Relaxed surfaces of Hf4GaN2 (P63/mmc)

Miller indices refer to the conventional cell with roughly a = 3.2 Å, c = 23.8 Å. A slab's termination, or an adsorbate's site, needn't be the most stable one. Unless it was free, the lattice is the bulk crystal's, which may come from another functional.

A (0001) slab (2 Ga, 8 Hf and 4 N atoms, net moment 1.2 μB), relaxed in r2SCAN:
14
Lattice="3.2089 0 0 -1.6045 2.779 0 0 0 36.5985" pbc="T T F"
Hf 0 1.853 7.535
N 1.604 0.926 8.805
Hf 0 0 10.033
Ga 0 1.853 12.239
Hf 0 0 14.45
N 1.604 0.926 15.655
Hf 0 1.853 16.978
Hf 1.604 0.926 19.621
N 0 1.853 20.944
Hf 0 0 22.149
Ga 1.604 0.926 24.359
Hf 0 0 26.566
N 0 1.853 27.794
Hf 1.604 0.926 29.063

A (10-10) slab (8 Ga, 32 Hf and 16 N atoms, net moment 4.4 μB), relaxed in r2SCAN with the first 24 atoms held:
56
Lattice="3.2089 0 0 0 24.2353 0 0 0 27.9688" pbc="T T F"
Hf 1.604 1.318 12.132
Ga 1.604 6.059 12.132
Hf 1.604 10.799 12.132
N 1.604 14.762 12.132
N 1.604 21.591 12.132
N 0 2.644 13.058
N 0 9.474 13.058
Hf 0 13.436 13.058
Ga 0 18.176 13.058
Hf 0 22.917 13.058
Hf 1.604 3.842 13.984
Hf 1.604 8.275 13.984
Hf 1.604 15.96 13.984
Hf 1.604 20.393 13.984
Hf 0 1.318 14.911
Ga 0 6.059 14.911
Hf 0 10.799 14.911
N 0 14.762 14.911
N 0 21.591 14.911
N 1.604 2.644 15.837
N 1.604 9.474 15.837
Hf 1.604 13.436 15.837
Ga 1.604 18.176 15.837
Hf 1.604 22.917 15.837
Ga 0 18.176 7.727
Hf 1.604 15.982 8.554
Hf 1.604 20.371 8.554
N 0 14.717 9.29
N 0 21.636 9.29
Hf 0 1.419 9.533
Hf 0 10.699 9.533
N 1.604 2.738 10.226
N 1.604 9.38 10.226
Hf 1.604 13.485 10.255
Ga 1.604 18.176 10.311
Hf 1.604 22.868 10.255
Hf 0 3.857 11.243
Hf 0 8.261 11.243
Hf 0 15.985 11.231
Hf 0 20.368 11.231
Hf 0 3.868 16.738
Hf 0 8.25 16.738
Hf 0 15.975 16.725
Hf 0 20.378 16.725
Hf 1.604 1.367 17.714
Ga 1.604 6.059 17.658
Hf 1.604 10.751 17.714
N 1.604 14.855 17.743
N 1.604 21.498 17.743
Hf 0 13.537 18.436
Hf 0 22.816 18.436
N 0 2.599 18.678
N 0 9.519 18.678
Hf 1.604 3.864 19.415
Hf 1.604 8.254 19.415
Ga 0 6.059 20.242

A (10-11) slab (8 Ga, 32 Hf and 16 N atoms, net moment 2.5 μB), relaxed in r2SCAN with the first 30 atoms held:
56
Lattice="3.2089 0 0 1.6045 24.3941 0 0 0 29.2649" pbc="T T F"
N 1.604 13.927 11.713
N 3.209 8.568 12.03
Hf 1.604 2.867 12.309
Hf 3.209 12.504 12.482
N 1.604 20.712 12.491
Hf 1.604 7.272 12.814
Hf 3.209 0.255 12.942
Ga 3.209 17.214 13.022
Ga 3.209 4.964 13.482
Hf 3.209 21.923 13.562
Hf 1.604 14.906 13.69
N 1.604 1.466 14.013
Hf 3.209 9.674 14.022
Hf 1.604 19.311 14.195
N 3.209 13.61 14.473
N 1.604 8.251 14.791
Hf 3.209 2.551 15.07
Hf 1.604 12.188 15.243
N 3.209 20.395 15.252
Hf 3.209 6.955 15.575
Hf 3.209 24.332 15.703
Ga 1.604 16.897 15.783
Ga 1.604 4.647 16.243
Hf 1.604 21.607 16.323
Hf 3.209 14.59 16.451
N 3.209 1.149 16.774
Hf 1.604 9.357 16.783
Hf 3.209 18.994 16.956
N 1.604 13.294 17.234
N 3.209 7.935 17.552
Ga 3.209 17.72 7.774
Hf 1.604 15.42 8.318
Hf 1.604 19.861 8.786
N 3.209 14.035 8.888
N 3.209 21.039 9.659
Hf 1.604 12.819 9.84
Ga 1.604 17.503 10.282
Hf 1.604 0.607 10.372
Hf 1.604 22.165 10.755
Hf 3.209 15.243 10.934
N 3.209 1.861 11.189
Hf 1.604 10 11.436
Hf 3.209 19.581 11.459
Hf 1.604 2.28 17.806
Hf 3.209 11.862 17.829
N 1.604 20 18.076
Hf 1.604 6.619 18.331
Hf 1.604 24.09 18.51
Hf 3.209 21.254 18.893
Ga 3.209 4.359 18.982
Hf 3.209 9.043 19.425
N 1.604 0.823 19.606
N 1.604 7.826 20.376
Hf 3.209 2.001 20.478
Hf 3.209 6.441 20.947
Ga 1.604 4.141 21.491

A (10-12) slab (8 Ga, 32 Hf and 16 N atoms, net moment 2.1 μB), relaxed in r2SCAN with the first 28 atoms held:
56
Lattice="3.2089 0 0 0 24.8645 0 0 0 28.951" pbc="T T F"
Hf 1.604 1.881 11.926
Hf 0 14.314 11.926
N 0 7.577 12.282
Hf 0 24.079 12.265
N 1.604 12.939 12.562
Hf 1.604 21.302 12.579
Hf 1.604 6.202 12.917
Hf 0 18.635 12.917
Hf 0 11.44 13.168
Ga 0 3.835 13.325
N 1.604 0.299 13.464
N 1.604 19.595 14.088
Ga 0 16.06 14.228
Hf 0 8.455 14.384
Hf 0 1.26 14.635
Hf 1.604 13.692 14.635
N 1.604 6.956 14.991
Hf 1.604 23.458 14.974
N 0 12.317 15.27
Hf 0 20.68 15.287
Hf 0 5.581 15.626
Hf 1.604 18.013 15.626
Hf 1.604 10.818 15.877
Ga 1.604 3.214 16.034
N 0 24.543 16.173
N 0 18.974 16.797
Ga 1.604 15.439 16.936
Hf 1.604 7.834 17.093
Hf 0 19.72 7.66
N 1.604 20.808 8.572
Ga 0 17.11 8.921
Hf 1.604 14.797 9.333
N 0 13.359 9.757
Hf 0 21.833 9.791
Hf 1.604 24.686 9.76
Hf 1.604 19.197 10.23
Hf 1.604 12.047 10.565
N 0 0.997 10.704
N 0 20.227 11.379
Ga 1.604 16.683 11.478
Hf 1.604 9.068 11.849
Hf 1.604 0.689 17.321
Hf 0 12.999 17.335
N 0 6.33 17.66
Hf 0 22.91 17.742
Hf 1.604 20.059 17.803
N 1.604 11.701 18.095
Hf 1.604 4.941 18.318
Hf 0 10.209 18.453
Ga 0 2.622 18.721
N 1.604 23.909 18.95
Hf 0 7.213 19.675
Hf 0 0.116 19.952
N 1.604 5.904 20.489
Hf 0 4.468 20.898
Ga 1.604 2.126 21.194
